Ni6AlS2 (I4mm)

This crystal was built from Ni6AlTe2 (I4mm; itself a constructed crystal) by replacing Te by S.

How was it computed?
The geometry is from r2SCAN (VASP, 450 eV cutoff) under symmetry constraints. Values from the machine-learned potential PET-OMat-S follow a separate relaxation.

Computing times, on virtual CPUs of a shared Intel Xeon server
Method | k-points | One run
r2SCAN (VASP) | 8×8×8 | not given
MS1 (VASP) | 8×8×8 | not given
PET-OMat-S | n/a | under 1 s on 1 CPU
PBEsol+DMFT (w2dynamics) | 10×10×10 | 12 min on 16 CPUs
One run is the wall time to compute the 9-atom cell from scratch, at fixed geometry with those k-points, plus any analysis of its bands, orbitals and charges, which differs between methods. DMFT's k-points and times are for primitive cells, which can have fewer atoms, and one run covers its bands and all the iterations of its loop.

The properties listed below are for a state with no moment on Ni. The formation energy's elemental references include the S8 molecule. The density of states is a broadened average over interpolated bands, and can be 20% or more from the value at the Fermi level itself.

Where are the atoms?
The crystal is tetragonal (I4mm). Its primitive cell in POSCAR format:
Ni6AlS2
1.0
0 2.4761 -2.4761
0 2.4761 2.4761
8.9425 0 -2.4761
Al Ni S
1 6 2
Direct
0.5015 0.4985 0.9969
0.0024 0.9976 0.9952
0.2932 0.7068 0.4137
0.603 0.897 0.794
0.103 0.397 0.794
0.9014 0.5986 0.1973
0.4014 0.0986 0.1973
0.1751 0.8249 0.6499
0.8217 0.1783 0.3566

What does the calculation predict?
Formation energy (eV/atom): r2SCAN gives −0.434, PET-OMat-S gives −0.387
Volume per atom (Å³): r2SCAN gives 12.18, PET-OMat-S gives 12.39
Bulk modulus (GPa): PET-OMat-S gives 142
Density of states at E_F (states/eV per atom): r2SCAN gives 0.57

It has no band gap in r2SCAN, and the states at the Fermi level are mainly Ni d. Dynamical mean-field theory (PBEsol+DMFT in w2dynamics; U = 8.5 eV and J = 0.93 eV on Ni d; a static U of 3 eV on S p) describes the paramagnet at 600 K. Such results depend on U and J, and some true Mott insulators stay metals. The paramagnet is a Fermi liquid. It has a mass enhancement of 1.6 and no large unscreened d moment.

What is known of its stability?
At 0 K, PET-OMat-S finds a vibration that is very soft or unstable.